Relaxed structures from a DFT study of an O vacancy near the interface of amorphous HfO2 on amorphous InGaZnO4

They can include metastable forms and reference structures, such as a clean host or a free molecule. Learned potentials proposed many of the starting structures, and made any amorphous part.

A periodic cell (Ga40Hf80In40O319Zn40, charge +2), relaxed in HSE06:
519
Lattice="11 11 0 -11 11 0 0 0 26.3517" pbc="T T T"
O -4.951 8.43 0.128
O 6.03 8.429 0.117
O -3.107 12.08 0.068
O 7.904 12.073 0.058
In 1.69 9.339 0.241
In -9.298 9.341 0.252
O 4.356 5.729 0.408
O 4.355 16.733 0.429
O -5.809 11.112 0.497
O 5.167 11.117 0.485
O 3.407 8.302 0.645
Ga 0.862 4.311 0.718
O -7.582 8.299 0.659
Ga 0.856 15.337 0.72
In -1.402 2.09 0.913
O -0.595 5.612 0.861
In -1.434 13.135 0.895
O -0.609 16.621 0.874
Zn -5.793 13.049 0.998
Zn 5.212 13.049 1.011
O 0.153 7.987 1.145
O 0.164 18.986 1.144
O -3.319 9.805 1.531
O 7.654 9.786 1.513
Zn -4.076 7.431 1.571
Zn 6.933 7.491 1.595
O -3.828 16.437 1.639
O -3.822 5.399 1.659
In -6.148 9.569 1.812
In 4.836 9.576 1.8
In -1.311 9.508 1.907
O -10.249 10.293 1.893
O 0.718 10.299 1.895
In -9.1 12.045 1.93
In 1.883 12.051 1.901
In -1.313 20.523 1.891
O 0.726 2.807 1.974
O 1.824 5.342 2.001
Zn 7.255 11.604 2.048
O 0.733 13.829 1.986
O 1.814 16.359 2.014
In 3.595 6.62 2.122
Zn -3.751 11.62 2.058
Ga -2 5.473 2.15
O -7.356 13.185 2.235
O 3.63 13.168 2.231
Ga -2.014 16.523 2.184
In 3.601 17.614 2.157
O -2.265 7.424 2.311
O -2.27 18.434 2.339
O 6.581 13.42 2.392
O -4.436 13.458 2.387
Ga 0.625 6.749 2.458
Ga 0.626 17.785 2.487
O -1.771 3.651 2.599
O -1.774 14.695 2.604
O -1.783 11.937 2.697
O 9.24 11.866 2.671
O -5.692 7.738 2.781
O 5.283 7.753 2.787
O -7.764 10.46 2.833
O 3.206 10.457 2.829
Zn -4.862 15.273 2.834
Zn 2.96 14.806 2.927
Zn 6.186 15.224 2.925
Zn 3.015 3.828 2.957
O 1.97 7.816 3.093
O 1.989 18.825 3.115
O 5.847 10.84 3.392
O -5.124 10.855 3.411
O 4.517 5.017 3.497
Ga 1.661 9.617 3.529
O 4.502 15.922 3.505
O -0.576 5.899 3.607
Ga -9.311 9.623 3.573
O -0.563 16.937 3.641
Zn -6.736 11.954 3.72
Zn 4.252 11.952 3.711
In 0.091 3.829 3.77
Zn 8.164 13.43 3.82
Zn -2.889 13.514 3.789
In 0.086 14.876 3.766
O -0.778 9.285 4.047
O -0.803 20.266 3.95
O -9.769 11.576 4.115
O 1.213 11.592 4.119
O -3.49 5.929 4.544
In -2.035 7.518 4.459
In -1.996 18.572 4.534
O 1.982 3.947 4.593
In 10.193 11.331 4.588
In -0.828 11.454 4.582
O 1.968 14.967 4.612
O -3.445 16.934 4.559
In 5.65 7.042 4.713
In -5.322 7.113 4.738
Ga 6.82 10.311 4.833
Ga -4.164 10.338 4.865
O -3.816 8.581 4.993
O 7.145 8.557 4.994
O 6.79 14.206 5.043
O 3.603 17.78 5.046
O -0.809 2.579 5.137
O 3.515 6.778 5.103
O -4.186 14.188 5.103
O 8.174 11.581 5.239
O -0.805 13.667 5.178
O -2.808 11.581 5.301
O -8.947 9.411 5.436
O 1.931 9.361 5.411
O -7.255 12.695 5.428
O 3.739 12.701 5.427
In 3.566 15.783 5.615
In 3.45 4.809 5.732
Ga -3.825 4.753 5.92
Ga -3.82 15.766 5.927
Zn 5.471 13.099 6.047
In -8.977 11.589 6.098
In 1.999 11.644 6.089
Zn -5.542 13.1 6.071
Ga 2.94 8.051 6.204
Zn 0.074 8.918 6.185
Ga 2.963 19.016 6.189
O 5.966 11.066 6.306
O -5.462 5.498 6.395
O -1.117 7.441 6.353
O -5.018 11.045 6.356
O -5.477 16.512 6.365
O -1.156 18.497 6.475
O -0.044 21.723 6.507
O -0.04 10.811 6.551
O -6.281 8.45 6.746
O 4.694 8.455 6.767
Zn 0.323 19.778 6.759
Ga -0.337 3.024 6.868
Ga -0.397 14.098 6.915
Ga 7.783 11.948 7.063
Ga -3.242 11.954 7.116
O 0.102 4.768 7.155
O -2.714 4.87 7.381
O 0.026 15.792 7.448
O -2.727 15.881 7.418
O 1.766 18.441 7.435
Ga -1.247 6.026 7.5
Ga -6.131 10.12 7.492
Ga 4.888 10.144 7.45
O 1.008 1.909 7.584
O 1.013 12.994 7.577
Ga -1.318 17.1 7.609
O -1.773 2.162 7.741
O 3.023 4.69 7.741
Zn -5.441 6.965 7.722
O 1.896 7.807 7.736
O -7.87 10.689 7.714
O 3.115 10.667 7.673
O -4.53 13.202 7.738
O 6.516 13.206 7.701
O 3.148 15.384 7.676
Zn 5.513 6.928 7.752
O -1.796 13.199 7.782
O 8.454 10.591 8.108
O -2.485 10.652 8.181
Zn 1.667 16.663 8.176
Zn 1.427 5.737 8.433
In 10.404 11.379 8.44
In -0.558 11.53 8.502
O 7.176 7.246 8.682
O -3.82 7.309 8.685
Ga 2.328 9.342 8.732
Zn 2.28 13.73 8.769
In -3.143 3.435 8.924
In -3.25 14.457 8.949
O 0.578 20.53 8.861
O 5.741 10.359 9.029
O -5.252 10.385 9.056
Zn 1.993 2.306 9.161
O -0.563 6.372 9.177
O 4.469 17.444 9.243
Ga 4.087 4.59 9.331
O 4.509 6.454 9.346
In -3.418 9.205 9.263
In 7.56 9.155 9.259
Ga -8.645 9.999 9.269
Ga 4.296 15.569 9.277
O -0.764 17.65 9.35
O 0.808 10.123 9.359
Zn -5.524 12.392 9.438
Zn 5.593 12.35 9.388
O -7.096 13.72 9.54
O 4.069 13.696 9.52
O -7.393 8.901 10.029
O 3.556 8.895 10.013
O 6.147 15.532 9.976
O -4.936 15.46 10.058
O 2.371 16.345 10.134
Ga -0.117 19.319 10.079
O 2.39 5.459 10.27
O -8.883 11.485 10.273
O -3.838 12.928 10.297
O 7.19 12.969 10.305
O -0.895 0.92 10.393
In -4.646 6.627 10.549
O -0.886 11.993 10.515
In 6.333 6.571 10.568
O -2.042 14.955 10.609
Ga 3.13 18.123 10.559
O -1.745 20.005 10.6
O -2.042 3.985 10.67
Ga -1.301 5.719 10.708
Ga 3.159 7.165 10.699
O -1.742 9.116 10.66
Ga 0.076 9.179 10.742
O 1.616 13.543 10.756
Ga -1.383 16.663 10.801
O 1.348 2.801 10.952
Ga 4.888 9.804 11.023
O 6.446 8.739 11.057
O -4.497 8.794 11.093
Ga -6.09 9.839 11.091
O 1.375 18.863 11.076
O 1.391 7.939 11.206
O 4.969 11.629 11.186
O -6.003 11.674 11.273
In -2.711 11.628 11.364
In 8.361 11.691 11.386
O -2.761 6.482 11.536
Zn -10.365 11.58 11.572
In -7.656 12.844 11.56
In 3.558 12.971 11.573
Ga 1.687 15.279 11.609
O -2.822 17.426 11.632
Ga 1.695 4.415 11.741
Zn 0.697 11.959 11.672
Zn -4.35 14.317 11.702
Zn 6.917 14.44 11.682
O -6.448 6.742 11.845
O -0.024 5.228 11.948
O -0.013 16.058 11.874
O 4.562 6.745 11.97
O 3.519 14.953 12.125
O 3.494 3.896 12.21
O 0.354 10.012 12.435
In -1.106 3.265 12.49
In -2.464 8.398 12.546
In -1.357 14.231 12.517
In -2.401 19.447 12.547
O 0.233 20.903 12.557
O 4.228 9.446 12.734
O -6.742 9.437 12.787
Ga 4.461 5.208 12.947
O -3.19 13.118 12.907
O 7.957 13.178 12.907
Ga 4.489 16.257 12.89
O -2.8 10.485 13.043
O 8.051 10.504 12.996
Ga 1.035 19.293 12.967
Ga 1.115 8.301 13.07
O 2.48 12 13.087
O 6.199 15.543 13.132
O -0.223 1.554 13.181
O -4.815 15.521 13.191
O -8.392 12.006 13.306
O -0.309 12.638 13.255
O -0.605 18.399 13.306
O -0.589 7.568 13.426
O 2.011 17.674 13.448
O 2.029 6.644 13.499
Zn -5.497 8.265 13.521
Zn 5.511 8.274 13.46
O 1.241 14.856 13.539
O 1.134 3.91 13.624
Zn -3.263 16.833 13.747
Zn -3.248 5.766 13.76
O -3.809 7.582 13.819
O 7.227 7.671 13.835
Zn -0.812 10.754 13.875
O -1.619 4.615 14.016
Zn 10.289 10.722 13.966
O -1.628 15.621 14.002
Zn -7.741 10.32 14.142
Zn 3.273 10.351 14.085
Hf 0.26 16.666 14.107
Hf 0.202 5.739 14.166
Hf 1.422 2.098 14.486
Hf 1.452 13.091 14.492
Hf 7.425 11.969 14.621
O 1.877 8.863 14.721
Hf -3.605 11.979 14.683
O 4.27 16.524 14.706
O 1.837 19.841 14.723
O 4.262 5.494 14.777
O -5.354 13.252 15.125
O 5.645 13.255 15.06
Hf 3.01 7.116 15.303
O -6.298 8.206 15.338
O 4.711 8.225 15.302
Hf 2.979 18.133 15.27
O -2.065 10.901 15.422
O 8.958 10.881 15.375
O 0.625 11.279 15.424
Hf -5.31 15.229 15.437
Hf 5.657 15.232 15.416
O -10.345 11.307 15.504
O -3.666 5.18 15.694
O -4.939 10.815 15.726
O 6.079 10.833 15.719
O -2.561 13.388 15.71
O 8.423 13.35 15.726
O -3.649 16.223 15.695
O 1.627 5.665 15.849
O 2.903 13.626 15.808
O 1.665 16.628 15.821
O 0.081 2.779 15.944
O -0.82 6.013 15.937
O -8.139 13.601 15.857
O 0.14 13.786 15.919
O -0.766 17.003 15.883
O -7.685 10.733 16.048
O 3.293 10.815 15.956
Hf -1.818 4.254 16.22
Hf -1.815 15.294 16.211
Hf 4.545 12.252 16.526
Hf -1.012 1.146 16.576
Hf -6.502 12.245 16.552
Hf -0.992 12.165 16.559
Hf -9.687 9.733 16.72
Hf 1.301 9.749 16.705
Hf -5.16 9.024 16.794
Hf 5.863 9.02 16.763
O -3.487 8.028 16.936
O 7.53 8.024 16.938
O 2.4 7.878 17.127
O -0.192 8.267 17.124
O 2.39 18.848 17.129
O -0.195 19.249 17.128
O 5.368 15.278 17.338
O -5.593 15.294 17.364
Hf 0.602 17.404 17.435
Hf 1.755 3.35 17.492
Hf 0.586 6.414 17.462
Hf 1.783 14.368 17.466
O -0.117 15.334 17.642
O -0.124 4.334 17.664
O -0.477 10.623 17.786
O 10.495 10.597 17.805
O -5.905 7.406 17.923
O 5.096 7.407 17.891
O -2.698 4.605 17.976
O -5.152 12.468 18.044
O 5.871 12.476 18.038
O -2.683 15.623 17.971
Hf -1.959 8.748 18.133
Hf -1.949 19.743 18.143
Hf -4.244 6.104 18.165
O 3.483 13.279 18.233
Hf -4.249 17.105 18.168
O -1.667 1.962 18.299
O 2.286 10.29 18.307
O -1.657 12.967 18.285
O -7.529 13.279 18.264
O -8.741 10.26 18.354
O -5.901 9.926 18.515
O 5.102 9.932 18.473
O -3.033 10.395 18.537
O 7.965 10.39 18.544
O 2.105 16.149 18.546
O 2.097 5.151 18.554
O 1.033 1.986 18.676
O 1.049 13.011 18.654
Hf -7.452 8.5 19.026
Hf 3.549 8.511 19.003
O -2.869 7.188 19.211
Hf -5.782 14.209 19.165
Hf 5.223 14.207 19.157
O -2.87 18.185 19.214
Hf -1.169 3.747 19.314
O -0.417 6.144 19.325
Hf -1.156 14.752 19.303
O -0.404 17.139 19.311
Hf -1.314 11.391 19.634
Hf 9.691 11.389 19.644
O -5.152 5.282 19.703
O 1.665 7.78 19.672
Hf -4.683 11.254 19.745
Hf 6.325 11.253 19.733
Hf -8.441 11.838 19.694
Hf 2.564 11.853 19.67
O -5.157 16.294 19.715
O 1.676 18.772 19.691
O -1.007 9.024 19.944
O -1.006 19.994 19.963
O -4.161 13.502 20.176
O 6.841 13.499 20.18
Hf 1.373 5.772 20.373
O -6.44 12.272 20.373
O 4.56 12.277 20.354
Hf 1.379 16.768 20.368
O -2.358 4.755 20.544
O -2.348 15.754 20.535
O 4.263 7.602 20.643
O -7.996 9.921 20.617
O 3 9.928 20.59
O -10.457 11.165 20.616
O 0.546 11.175 20.596
O -1.271 2.169 20.742
O 0.415 4.04 20.731
O -6.732 7.595 20.664
O -1.271 13.171 20.735
O 0.421 15.036 20.724
O -6.829 14.829 20.794
O 4.177 14.827 20.793
Hf -1.749 6.659 20.925
O -2.888 11.16 20.904
O 8.114 11.159 20.908
Hf -1.74 17.664 20.914
Hf 0.803 9.13 21.024
Hf 0.807 20.121 21.036
O -5.009 9.924 21.44
O 5.991 9.923 21.424
O -8.723 12.999 21.389
O 2.281 13.001 21.379
Hf 4.668 5.726 21.587
Hf 4.668 16.719 21.595
Hf -3.49 3.557 21.747
O 0.157 7.038 21.736
Hf -3.484 14.562 21.74
O 0.164 18.027 21.738
Hf 0.388 2.232 21.875
O -3.073 7.829 21.871
Hf 0.391 13.231 21.865
O -3.073 18.826 21.863
O 2.544 5.94 21.976
O 2.545 16.928 21.979
Hf 4.187 9.235 22.238
O -4.496 5.223 22.292
Hf -6.809 9.23 22.257
Hf -6.874 13.333 22.323
Hf 4.125 13.332 22.32
O -4.495 16.223 22.287
Hf -3.1 9.779 22.386
Hf 7.902 9.774 22.38
O 2.081 8.696 22.588
O -0.928 9.565 22.567
O 2.083 19.687 22.604
O -0.928 20.552 22.571
O 4.046 11.235 22.839
O -2.053 16.632 22.849
O -2.06 5.631 22.859
O -6.956 11.231 22.85
O -4.838 13.433 22.89
O 6.162 13.432 22.896
O -5.916 7.397 23.093
O 5.079 7.4 23.076
O -2.265 2.877 23.21
O 4.142 4.289 23.204
O -2.279 13.891 23.221
O 4.142 15.283 23.21
Hf 1.533 6.972 23.435
Hf 1.536 17.96 23.438
O 0.605 0.814 23.457
O 0.411 3.387 23.528
O 0.606 11.82 23.453
O 0.405 14.39 23.521
Hf -3.757 6.737 23.569
Hf -3.75 17.734 23.555
O -2.491 11.128 24.012
O 8.51 11.118 24.008
O -3.759 8.781 24.113
O 7.237 8.774 24.106
Hf -1.303 4.41 24.319
O -7.746 13.116 24.301
O 3.246 13.113 24.302
Hf -1.308 15.419 24.321
Hf -0.605 10.422 24.364
Hf 10.399 10.408 24.366
O -7.028 9.279 24.503
O 3.968 9.281 24.487
O 0.091 6.03 24.569
O -4.877 11.321 24.598
O 6.119 11.321 24.594
Hf -3.669 12.989 24.558
Hf 7.347 12.979 24.553
O 0.097 17.025 24.58
O 2.95 6.354 24.687
O 2.955 17.349 24.694
O -5.116 5.869 24.896
O 0.619 8.641 24.891
Hf -6.87 11.246 24.876
Hf 4.125 11.246 24.871
O -5.113 16.872 24.877
O 0.621 19.637 24.901
Hf 1.201 2.056 25.002
Hf 1.194 13.072 24.995
Hf 3.977 4.362 25.163
Hf 3.975 15.367 25.171
O -2.5 17.373 25.239
O -2.508 6.397 25.252
Hf -6.427 7.44 25.308
Hf 4.575 7.44 25.286
O -2.799 3.637 25.516
O -2.781 14.623 25.548
O -5.461 14.102 25.748
Hf -0.842 7.285 25.836
Hf -3.708 10.031 25.791
Hf 7.284 10.025 25.781
O 5.527 14.106 25.764
Hf -0.839 18.28 25.847
O -0.184 0.777 25.925
O -0.287 3.321 25.928
O -1.694 9.256 25.878
O -0.195 11.803 25.925
O -0.278 14.342 25.928
O -1.701 20.245 25.879
O 2.24 3.693 25.999
O 2.239 14.698 26.011
O -8.609 11.387 26.14
O 2.375 11.377 26.141
Zn -4.202 4.773 26.224
Zn -4.17 15.809 26.203
